Relaxed structures from a DFT study of an O vacancy near the interface of SiO2 on Si(001)

They can include metastable forms and reference structures, such as a clean host or a free molecule. Learned potentials proposed many of the starting structures, and made any amorphous part.

A periodic cell (H6O85Si166, charge +1, net moment 1 μB), relaxed in HSE06:
257
Lattice="12.1738 0 0 0 12.1738 0 -0.3008 0.1299 29.8115" pbc="T T T"
O 0.975 8.339 0.029
O 6.001 6.081 0.092
O 3.818 1.335 0.229
Si 9.376 11.261 0.184
Si 2.256 0.879 0.525
Si 2.448 8.964 0.489
Si 4.519 5.528 0.609
O 10.432 10.107 0.552
Si 5.308 1.842 0.713
Si 11.932 3.906 0.724
Si 7.476 6.641 0.679
Si 11.726 7.701 0.655
Si 7.133 10.57 0.674
Si 9.585 3.301 0.894
O 9.878 0.33 1.06
Si 2.313 10.982 1.747
Si 3.531 7.307 1.818
Si 1.12 2.414 1.928
Si 6.111 0.049 1.986
Si 4.852 3.708 2.036
Si 8.431 4.979 2.03
Si 12.104 5.868 1.973
Si 7.209 8.589 1.96
Si 10.919 9.429 1.983
Si 9.658 1.429 2.25
Si 5.324 7.997 3.248
Si 0.514 10.417 3.218
Si 4.171 11.545 3.193
Si 2.936 3.125 3.285
Si 1.767 6.633 3.255
Si 6.655 4.28 3.396
Si 10.259 5.558 3.388
Si 9.041 9.088 3.364
Si 7.809 0.696 3.466
Si 11.594 1.79 3.455
Si 3.548 1.225 4.572
Si 5.997 6.167 4.638
Si 1.137 8.537 4.559
Si 10.887 3.684 4.696
Si 2.371 4.9 4.704
Si 4.751 9.783 4.65
Si 8.447 10.964 4.69
Si 12.121 12.123 4.746
Si 7.204 2.493 4.801
Si 9.658 7.334 4.775
Si 1.782 0.617 6.028
Si 5.33 1.842 6.028
Si 0.531 4.306 6.044
Si 4.201 5.522 6.03
Si 11.528 7.966 6.028
Si 2.931 9.146 5.992
Si 6.596 10.366 6.02
Si 9.072 3.077 6.079
Si 7.8 6.727 6.06
Si 10.261 11.561 6.065
Si 9.666 1.236 7.404
Si 1.142 2.46 7.374
Si 4.772 3.681 7.386
Si 8.43 4.902 7.415
Si -0.067 6.132 7.392
Si 3.57 7.342 7.381
Si 7.208 8.555 7.407
Si 10.885 9.754 7.422
Si 2.359 10.968 7.384
Si 5.984 12.198 7.378
Si 7.819 0.643 8.733
Si 11.491 1.864 8.745
Si 2.953 3.085 8.744
Si 10.272 5.524 8.745
Si 1.754 6.724 8.748
Si 4.172 11.58 8.748
Si 6.599 4.275 8.755
Si 5.391 7.938 8.763
Si 9.044 9.143 8.767
Si 0.533 10.397 8.759
Si -0.076 0.058 10.112
Si 3.56 1.253 10.092
Si 7.229 2.464 10.111
Si 10.892 3.699 10.104
Si 2.366 4.903 10.116
Si 5.988 6.096 10.128
Si 9.637 7.306 10.129
Si 1.124 8.548 10.087
Si 4.786 9.769 10.106
Si 8.435 10.998 10.09
Si 5.391 1.855 11.444
Si 11.477 7.929 11.449
Si 2.95 9.139 11.43
Si 6.611 10.4 11.45
Si 10.255 11.63 11.444
Si 1.742 0.669 11.475
Si 9.056 3.113 11.462
Si 0.557 4.286 11.471
Si 4.169 5.503 11.511
Si 7.815 6.682 11.502
Si 2.328 10.961 12.748
Si 9.678 1.303 12.805
Si 4.81 3.653 12.842
Si -0.048 6.11 12.809
Si 3.533 7.354 12.843
Si 7.183 8.553 12.776
Si 10.828 9.77 12.753
Si 6 12.228 12.815
Si 1.178 2.492 12.883
Si 8.441 4.874 12.918
Si 7.831 0.76 14.147
Si 8.985 9.206 14.101
Si 0.496 10.329 14.07
Si 4.141 11.547 14.101
Si 11.486 1.909 14.198
Si 10.341 5.524 14.195
Si 1.733 6.71 14.23
Si 5.373 7.982 14.159
Si 3.048 3.026 14.263
Si 6.573 4.25 14.283
Si 9.696 7.423 15.44
Si 8.378 11.076 15.415
Si -0.102 12.158 15.398
Si 5.981 6.189 15.513
Si 1.043 8.553 15.541
Si 4.768 9.786 15.534
Si 3.588 1.102 15.575
Si 10.913 3.713 15.632
Si 2.503 4.909 15.575
Si 7.154 2.412 15.729
Si 7.937 6.63 16.704
Si 6.448 10.926 16.742
Si 10.286 11.443 16.707
Si 1.786 0.11 16.763
Si 2.819 9.362 16.8
Si 5.539 1.038 16.924
Si 8.878 3.58 16.892
Si 0.688 4.328 16.893
Si 11.243 8.473 16.869
Si 4.289 5.589 17.012
O 8.297 5.095 17.145
O 10.741 9.968 17.253
O 2.325 10.834 17.299
O 0.372 5.779 17.558
H 4.771 4.373 17.733
H 10.038 0.158 17.874
O 7.842 7.636 18.002
O 1.309 0.793 18.162
O 1.108 3.381 18.16
O 3.036 8.435 18.154
O 6.894 10.182 18.156
O 9.193 3.119 18.436
O 11.319 7.836 18.373
Si 4.12 7.325 18.644
Si 11.704 6.342 18.806
Si 6.991 8.72 18.839
O 5.495 8.129 18.943
Si 1.631 2.116 19.003
O 10.388 5.448 19.016
Si 4.643 1.321 19.118
O 3.246 2.188 19.234
Si 9.655 4.145 19.608
O 4.322 12.006 19.755
O 5.76 2.029 20.064
O 0.446 6.343 20.119
O 3.728 6.783 20.158
O 7.651 8.915 20.308
O 0.802 1.991 20.39
O 8.394 4.68 20.45
O 10.715 3.366 20.51
H 2.079 11.064 20.553
O 6.132 5.937 20.916
H 2.297 8.102 20.992
Si 3.397 11.504 20.992
O 10.645 0.812 21.127
Si 11.561 2.167 21.145
O 8.11 1.506 21.222
Si 6.604 2.024 21.435
Si 4.684 6.436 21.428
O 8.635 11.143 21.354
Si 7.261 4.957 21.539
Si 0.515 6.99 21.585
O 1.604 8.182 21.652
Si 8.014 9.689 21.673
Si 9.195 0.43 21.757
O 4.114 10.277 21.814
O 6.622 3.539 21.993
O 11.238 7.582 21.972
O 3.296 0.536 22.076
O 4.048 5.215 22.268
O 4.839 7.798 22.341
O 5.875 1.058 22.525
O 0.888 5.769 22.576
O 9.08 8.908 22.581
O 6.617 9.782 22.55
O 11.867 2.618 22.671
Si 5.081 9.347 22.655
O 7.798 5.712 22.86
Si 4.373 1.131 23.116
Si 10.342 8.118 23.189
O 4.011 2.666 23.347
O 9.965 4.377 23.264
O 9.305 0.526 23.368
Si 3.961 4.253 23.566
Si 11.144 3.446 23.854
Si 9.001 5.496 23.911
Si 1.176 5.358 24.096
O 9.785 6.892 24.09
O 2.538 4.53 24.24
O 11.282 9.01 24.165
O 11.688 0.114 24.386
O 4.614 9.673 24.387
O 4.332 0.172 24.454
O 1.976 11.163 24.502
Si 10.246 0.818 24.643
O 0.009 4.388 24.645
O 5.146 4.644 24.599
O 10.489 2.394 24.88
O 1.286 6.699 24.971
Si 3.517 11.065 24.968
O 4.802 7.181 25.077
O 8.483 4.988 25.342
Si 0.683 11.768 25.366
O 7.008 8.722 25.524
Si 5.412 8.565 25.587
Si 5.022 5.721 25.79
Si 11.254 9.223 25.776
O 9.517 0.281 25.959
O 9.668 9.364 26.08
O -0.002 10.519 26.163
O 1.193 0.865 26.258
Si 1.165 7.234 26.483
O 3.428 10.787 26.549
O 6.386 5.955 26.602
O 11.895 7.968 26.593
Si 8.136 9.332 26.58
O 3.8 5.294 26.721
O 2.313 8.368 26.665
Si 7.771 5.131 26.776
O 7.613 10.846 26.759
O 4.863 8.856 27.067
Si 8.509 12.138 27.161
O 7.276 3.707 27.311
Si 2.029 1.688 27.442
Si 3.342 9.366 27.381
O 7.518 1.167 27.529
O 2.045 3.363 27.474
O 1.412 5.985 27.493
Si 2.607 4.884 27.735
O 8.763 5.92 27.775
O 8.137 8.478 27.941
Si 7.327 2.52 28.392
O 9.38 11.736 28.444
O 1.335 1.11 28.812
Si 8.74 7.21 28.79
O 3.006 9.498 28.929
H -0.127 4.255 29.125
O 5.946 2.38 29.23
O 3.244 5.103 29.207
H 6.069 10.506 29.222
O 8.596 2.828 29.328
O 10.257 7.51 29.324

A periodic cell (H6O85Si166), relaxed in HSE06:
257
Lattice="12.1738 0 0 0 12.1738 0 -0.3008 0.1299 29.8115" pbc="T T T"
O 0.978 8.319 0.031
O 5.984 6.056 0.113
Si 9.381 11.255 0.134
O 3.866 1.354 0.239
Si 2.469 8.945 0.435
Si 2.311 0.889 0.522
O 10.448 10.111 0.511
Si 4.492 5.525 0.622
Si 5.33 1.906 0.732
Si 11.936 3.906 0.742
Si 7.467 6.605 0.684
Si 11.734 7.68 0.654
Si 7.141 10.559 0.654
Si 9.588 3.292 0.914
O 9.875 0.321 1.026
Si 2.343 10.973 1.712
Si 3.53 7.316 1.822
Si 1.141 2.409 1.926
Si 7.216 8.578 1.946
Si 10.926 9.434 1.946
Si 6.142 0.065 1.957
Si 12.114 5.865 1.995
Si 4.836 3.729 2.079
Si 8.429 4.965 2.053
Si 9.676 1.402 2.237
Si 5.333 7.995 3.244
Si 0.533 10.414 3.187
Si 4.194 11.55 3.167
Si 2.929 3.126 3.311
Si 1.779 6.633 3.266
Si 9.052 9.086 3.344
Si 11.611 1.775 3.445
Si 6.656 4.279 3.421
Si 10.263 5.552 3.399
Si 7.826 0.686 3.459
Si 3.558 1.215 4.569
Si 6.004 6.173 4.648
Si 1.142 8.541 4.553
Si 4.765 9.79 4.638
Si 10.895 3.67 4.692
Si 2.374 4.904 4.721
Si 8.457 10.954 4.683
Si -0.037 12.108 4.734
Si 7.215 2.48 4.802
Si 9.667 7.339 4.772
Si 1.792 0.607 6.024
Si 5.339 1.832 6.027
Si 0.532 4.302 6.05
Si 4.21 5.522 6.039
Si 11.537 7.968 6.027
Si 2.941 9.15 5.982
Si 6.605 10.361 6.018
Si 9.081 3.07 6.08
Si 7.811 6.732 6.064
Si 10.273 11.554 6.057
Si 9.677 1.227 7.401
Si 1.151 2.453 7.371
Si 4.784 3.674 7.384
Si 8.441 4.9 7.413
Si -0.063 6.131 7.394
Si 3.575 7.347 7.38
Si 7.214 8.555 7.414
Si 10.89 9.753 7.424
Si 2.366 10.963 7.385
Si 5.992 12.19 7.38
Si 7.827 0.638 8.732
Si 11.501 1.857 8.744
Si 2.963 3.078 8.74
Si 10.279 5.521 8.749
Si 1.761 6.725 8.75
Si 4.178 11.572 8.749
Si 6.608 4.271 8.755
Si 5.395 7.936 8.767
Si 9.05 9.143 8.773
Si 0.538 10.395 8.761
Si -0.071 0.055 10.117
Si 3.566 1.246 10.09
Si 7.235 2.459 10.11
Si 10.902 3.692 10.105
Si 2.378 4.898 10.111
Si 5.992 6.091 10.129
Si 9.642 7.302 10.134
Si 1.129 8.549 10.092
Si 4.789 9.765 10.114
Si 8.439 10.997 10.096
Si 5.394 1.85 11.443
Si 2.953 9.14 11.44
Si 1.75 0.665 11.479
Si 9.063 3.104 11.46
Si 0.572 4.277 11.468
Si 4.175 5.496 11.517
Si 7.817 6.677 11.504
Si 11.482 7.928 11.453
Si 6.613 10.4 11.456
Si 10.258 11.63 11.452
Si 6 0.055 12.82
Si 9.675 1.301 12.817
Si 4.807 3.64 12.849
Si -0.032 6.103 12.801
Si 3.534 7.349 12.848
Si 7.189 8.551 12.776
Si 10.832 9.77 12.758
Si 2.337 10.966 12.763
Si 1.19 2.486 12.889
Si 8.442 4.862 12.913
Si 8.987 9.206 14.107
Si 0.501 10.327 14.076
Si 4.146 11.565 14.123
Si 7.822 0.758 14.162
Si 11.494 1.905 14.199
Si 10.354 5.513 14.171
Si 1.737 6.698 14.24
Si 5.376 7.984 14.154
Si 3.051 3.017 14.288
Si 6.576 4.223 14.282
Si 9.72 7.407 15.414
Si 8.367 11.073 15.427
Si -0.1 12.155 15.402
Si 5.978 6.17 15.48
Si 1.054 8.55 15.543
Si 4.78 9.795 15.532
Si 3.597 1.106 15.628
Si 10.916 3.714 15.619
Si 2.497 4.899 15.6
Si 7.137 2.391 15.763
Si 7.947 6.601 16.637
Si 10.283 11.439 16.705
Si 1.776 0.106 16.788
Si 2.837 9.364 16.796
Si 6.439 10.938 16.771
Si 8.886 3.563 16.881
Si 0.666 4.324 16.916
Si 11.251 8.463 16.865
Si 5.521 1.045 17.038
Si 4.306 5.581 17.003
O 8.294 5.074 17.11
O 10.738 9.958 17.227
O 2.326 10.827 17.299
O 0.368 5.771 17.595
H 4.793 4.359 17.707
H 10.043 0.146 17.879
O 7.861 7.64 17.891
O 3.089 8.435 18.133
O 1.266 0.767 18.183
O 1.017 3.344 18.172
O 6.889 10.166 18.16
O 9.229 3.122 18.421
O 11.336 7.848 18.373
Si 4.158 7.316 18.632
Si 11.688 6.352 18.833
Si 7.043 8.686 18.8
O 5.557 8.075 18.941
Si 1.562 2.095 19.032
O 10.344 5.491 19.002
O 3.169 2.217 19.237
Si 4.561 1.346 19.265
Si 9.657 4.161 19.598
O 4.225 12.055 19.901
O 3.729 6.75 20.113
O 0.4 6.342 20.161
O 7.844 8.832 20.191
O 5.557 2.11 20.287
O 0.754 1.963 20.427
O 8.383 4.623 20.447
O 10.756 3.431 20.489
O 6.074 5.738 20.814
H 2.053 11.078 20.769
O 10.541 0.906 21.15
O 7.921 1.432 21.136
H 2.398 7.979 21.052
Si 11.518 2.206 21.178
O 8.732 11.142 21.155
Si 3.412 11.422 21.179
Si 4.703 6.385 21.374
Si 7.26 4.922 21.541
Si 8.118 9.697 21.53
Si 6.496 2.024 21.6
Si 0.531 6.976 21.636
Si 9.078 0.446 21.681
O 1.694 8.087 21.698
O 4.179 10.1 21.7
O 11.313 7.674 22.04
O 6.706 3.529 22.144
O 5.055 7.713 22.208
O 3.962 5.277 22.277
O 6.707 9.831 22.291
O 3.361 0.32 22.394
O 9.169 9.011 22.525
O 0.799 5.722 22.62
Si 5.226 9.273 22.59
O 11.797 2.656 22.705
O 5.825 1.134 22.791
O 7.783 5.818 22.783
O 3.855 2.749 23.155
O 9.98 4.552 23.184
Si 10.38 8.227 23.219
O 9.01 0.549 23.294
Si 4.293 1.212 23.355
Si 3.867 4.297 23.554
Si 11.029 3.515 23.84
Si 8.975 5.623 23.858
O 9.749 7.013 24.089
Si 1.085 5.361 24.156
O 11.266 9.124 24.238
O 4.989 9.46 24.186
O 2.472 4.576 24.3
O 11.275 0.201 24.462
Si 9.852 0.942 24.604
O 5.069 4.601 24.6
O -0.072 4.36 24.703
O 10.146 2.521 24.751
O 4.125 0.73 24.908
O 1.157 6.728 24.996
O 1.671 11.983 24.996
O 4.76 7.117 25.206
O 8.456 5.07 25.275
Si 5.405 8.572 25.476
O 7.026 8.53 25.644
Si 0.183 12.116 25.616
Si 4.986 5.651 25.83
Si 11.17 9.327 25.85
Si 2.932 0.273 25.939
O 9.076 0.474 25.918
O 9.581 9.365 26.123
O 11.901 10.709 26.307
Si 1.15 7.364 26.477
O 0.276 1.267 26.591
O 11.877 8.092 26.648
O 2.248 8.555 26.562
Si 8.066 9.266 26.65
Si 7.789 5.076 26.738
O 6.343 5.778 26.676
O 3.783 5.176 26.77
O 7.488 10.767 26.838
O 4.778 9.119 26.865
O 3.223 11.131 26.862
O 7.453 3.576 27.216
Si 8.303 12.111 27.205
Si 3.281 9.567 27.293
Si 1.664 1.77 27.357
O 1.933 3.405 27.519
O 1.454 6.117 27.502
O 7.297 1.052 27.776
Si 2.55 4.918 27.762
O 8.753 5.888 27.759
O 8.15 8.471 28.053
Si 7.309 2.528 28.427
O 9.341 11.737 28.384
O 1.396 1.119 28.83
Si 8.741 7.152 28.803
O 3.02 9.406 28.884
H -0.135 4.272 29.143
H 6.048 10.487 29.225
O 5.923 2.599 29.276
O 3.178 5.108 29.251
O 10.263 7.432 29.348
O 8.586 2.82 29.361

A periodic cell (H6O85Si166, charge -1, net moment 1 μB), relaxed in HSE06:
257
Lattice="12.1738 0 0 0 12.1738 0 -0.3008 0.1299 29.8115" pbc="T T T"
O 0.974 8.341 0.041
O 5.994 6.072 0.147
O 3.771 1.393 0.221
Si 9.38 11.267 0.152
Si 2.456 8.986 0.427
Si 12.029 3.97 0.514
O 10.438 10.116 0.53
Si 2.209 0.981 0.597
Si 5.251 1.919 0.707
Si 4.496 5.553 0.653
Si 7.48 6.606 0.727
Si 11.751 7.66 0.692
Si 7.134 10.575 0.669
Si 9.688 3.336 0.915
O 9.872 0.338 1.031
Si 2.308 11.016 1.709
Si 3.521 7.351 1.828
Si 6.106 0.09 1.943
Si 1.077 2.534 1.972
Si 12.125 5.799 1.967
Si 7.218 8.592 1.964
Si 10.922 9.43 1.958
Si 4.815 3.736 2.091
Si 8.454 4.955 2.069
Si 9.68 1.438 2.233
Si 0.522 10.421 3.197
Si 4.17 11.566 3.163
Si 2.906 3.148 3.332
Si 1.754 6.639 3.253
Si 5.327 8.011 3.25
Si 7.816 0.707 3.435
Si 6.656 4.285 3.413
Si 10.283 5.58 3.397
Si 9.05 9.098 3.36
Si 11.603 1.791 3.462
Si 1.133 8.544 4.549
Si 3.548 1.232 4.57
Si 5.999 6.178 4.645
Si 4.753 9.807 4.637
Si 10.886 3.689 4.688
Si 2.376 4.934 4.731
Si 8.442 10.976 4.675
Si 12.121 12.117 4.74
Si 7.209 2.488 4.798
Si 9.657 7.345 4.781
Si 1.783 0.613 6.022
Si 5.335 1.837 6.024
Si 0.527 4.313 6.044
Si 4.21 5.538 6.045
Si 11.529 7.977 6.028
Si 2.932 9.157 5.978
Si 6.598 10.373 6.014
Si 9.077 3.084 6.075
Si 7.801 6.742 6.066
Si 10.261 11.559 6.057
Si 9.673 1.238 7.395
Si 1.149 2.463 7.364
Si 4.783 3.681 7.381
Si 8.433 4.907 7.411
Si -0.067 6.139 7.39
Si 3.575 7.36 7.383
Si 7.205 8.564 7.412
Si 10.881 9.759 7.423
Si 2.362 10.97 7.381
Si 5.99 12.199 7.379
Si 7.829 0.642 8.728
Si 11.501 1.863 8.735
Si 2.962 3.082 8.734
Si 10.276 5.526 8.743
Si 1.759 6.729 8.744
Si 4.176 11.576 8.745
Si 6.606 4.275 8.753
Si 5.393 7.945 8.77
Si 9.046 9.144 8.77
Si 0.535 10.4 8.754
Si -0.069 0.061 10.108
Si 3.567 1.25 10.084
Si 7.238 2.461 10.106
Si 10.904 3.696 10.096
Si 2.379 4.901 10.104
Si 5.993 6.095 10.126
Si 9.641 7.305 10.129
Si 1.128 8.552 10.084
Si 4.789 9.771 10.114
Si 8.442 11.001 10.092
Si 5.397 1.848 11.435
Si 11.485 7.927 11.446
Si 2.952 9.14 11.432
Si 10.266 11.629 11.444
Si 1.751 0.666 11.472
Si 9.07 3.104 11.453
Si 0.575 4.277 11.46
Si 4.176 5.495 11.509
Si 7.822 6.676 11.499
Si 6.617 10.401 11.451
Si 9.689 1.3 12.807
Si 4.812 3.638 12.837
Si -0.025 6.102 12.794
Si 3.538 7.349 12.838
Si 7.196 8.55 12.769
Si 10.841 9.769 12.751
Si 2.337 10.964 12.753
Si 6.005 12.228 12.815
Si 1.194 2.487 12.881
Si 8.454 4.861 12.906
Si 7.839 0.751 14.145
Si 5.382 7.98 14.143
Si 8.999 9.199 14.096
Si 0.508 10.324 14.075
Si 4.147 11.557 14.109
Si 11.504 1.902 14.199
Si 10.368 5.505 14.168
Si 1.745 6.696 14.232
Si 3.057 3.015 14.275
Si 6.587 4.22 14.262
Si 9.734 7.402 15.405
Si 8.383 11.066 15.412
Si -0.091 12.151 15.403
Si 5.988 6.164 15.463
Si 1.066 8.545 15.541
Si 4.785 9.788 15.52
Si 3.598 1.1 15.609
Si 10.937 3.711 15.626
Si 2.515 4.898 15.588
Si 7.16 2.392 15.733
Si 7.957 6.592 16.616
Si 6.453 10.928 16.744
Si 10.292 11.428 16.703
Si 1.785 0.099 16.79
Si 2.851 9.356 16.795
Si 8.9 3.559 16.872
Si 0.702 4.315 16.918
Si 11.263 8.454 16.86
Si 5.548 1.04 16.973
Si 4.323 5.58 16.994
O 8.304 5.069 17.102
O 10.746 9.947 17.23
O 2.337 10.819 17.299
O 0.413 5.758 17.609
H 4.808 4.358 17.702
H 10.046 0.131 17.878
O 7.861 7.633 17.867
O 3.11 8.429 18.135
O 6.896 10.161 18.14
O 1.274 0.752 18.192
O 1.085 3.332 18.164
O 9.23 3.114 18.416
O 11.355 7.832 18.367
Si 4.179 7.307 18.632
Si 11.713 6.339 18.832
Si 7.059 8.683 18.782
Si 1.606 2.078 19.034
O 10.373 5.468 18.981
O 5.573 8.074 18.953
Si 4.628 1.309 19.184
O 3.218 2.153 19.229
Si 9.678 4.147 19.588
O 4.351 11.979 19.773
O 3.748 6.723 20.109
O 5.652 2.081 20.174
O 0.407 6.331 20.172
O 7.892 8.829 20.154
O 0.799 1.982 20.434
O 8.422 4.633 20.448
O 10.777 3.408 20.473
H 2.172 10.949 20.571
O 6.093 5.714 20.798
Si 3.487 11.38 21.035
O 10.608 0.876 21.135
O 8.005 1.42 21.109
H 2.418 7.91 21.07
O 8.801 11.125 21.137
Si 11.552 2.197 21.174
Si 4.728 6.364 21.371
Si 6.556 1.994 21.512
Si 7.279 4.902 21.531
Si 8.171 9.685 21.498
Si 9.146 0.424 21.676
Si 0.541 6.936 21.659
O 1.73 8.021 21.732
O 4.237 10.134 21.742
O 3.339 0.4 22.122
O 6.732 3.49 22.093
O 11.336 7.652 22.064
O 5.087 7.712 22.17
O 6.756 9.832 22.241
O 4.008 5.269 22.304
O 9.194 8.981 22.504
O 5.84 1.07 22.64
O 0.78 5.67 22.631
Si 5.294 9.258 22.581
O 11.781 2.643 22.709
O 7.771 5.79 22.79
O 3.917 2.722 23.122
Si 4.299 1.165 23.174
O 9.958 4.53 23.223
Si 10.389 8.204 23.233
O 9.074 0.52 23.289
Si 3.885 4.258 23.562
Si 11.011 3.485 23.857
Si 8.949 5.609 23.886
O 9.737 6.997 24.095
Si 1.081 5.296 24.166
O 11.26 9.111 24.249
O 5.135 9.392 24.187
O 2.464 4.504 24.261
O 11.286 0.199 24.563
O 4.098 0.475 24.63
Si 9.858 0.913 24.642
O 1.597 11.747 24.609
O -0.076 4.304 24.722
O 5.046 4.547 24.654
O 10.137 2.497 24.777
O 1.139 6.646 25.023
Si 3.122 11.36 24.998
O 4.805 7.067 25.205
O 8.396 5.09 25.298
Si 5.467 8.505 25.507
Si 0.329 12.035 25.559
O 7.08 8.472 25.716
O 9.02 0.469 25.921
Si 4.939 5.606 25.879
Si 11.194 9.323 25.865
O 9.609 9.411 26.155
O -0.168 10.664 26.305
O 0.734 1.128 26.475
Si 1.112 7.295 26.502
O 11.86 8.061 26.644
O 2.267 8.419 26.565
O 3.088 10.977 26.608
Si 8.1 9.267 26.703
Si 7.756 5.068 26.781
O 3.673 5.199 26.763
O 6.278 5.711 26.757
O 4.783 9.071 26.864
O 7.478 10.755 26.862
O 7.478 3.552 27.24
Si 8.284 12.107 27.236
Si 3.259 9.488 27.258
O 1.866 3.436 27.607
O 1.368 6.101 27.573
Si 0.779 2.19 27.728
O 7.293 1.045 27.829
H 11.607 2.753 27.791
Si 2.487 4.929 27.828
O 8.721 5.909 27.772
O 8.196 8.496 28.109
O 9.345 11.731 28.392
Si 7.302 2.53 28.476
Si 8.755 7.152 28.848
O 2.988 9.457 28.85
O 1.135 1.213 28.974
H 6.052 10.479 29.237
O 5.883 2.604 29.271
O 3.198 5.154 29.268
O 8.559 2.836 29.42
O 10.277 7.425 29.376
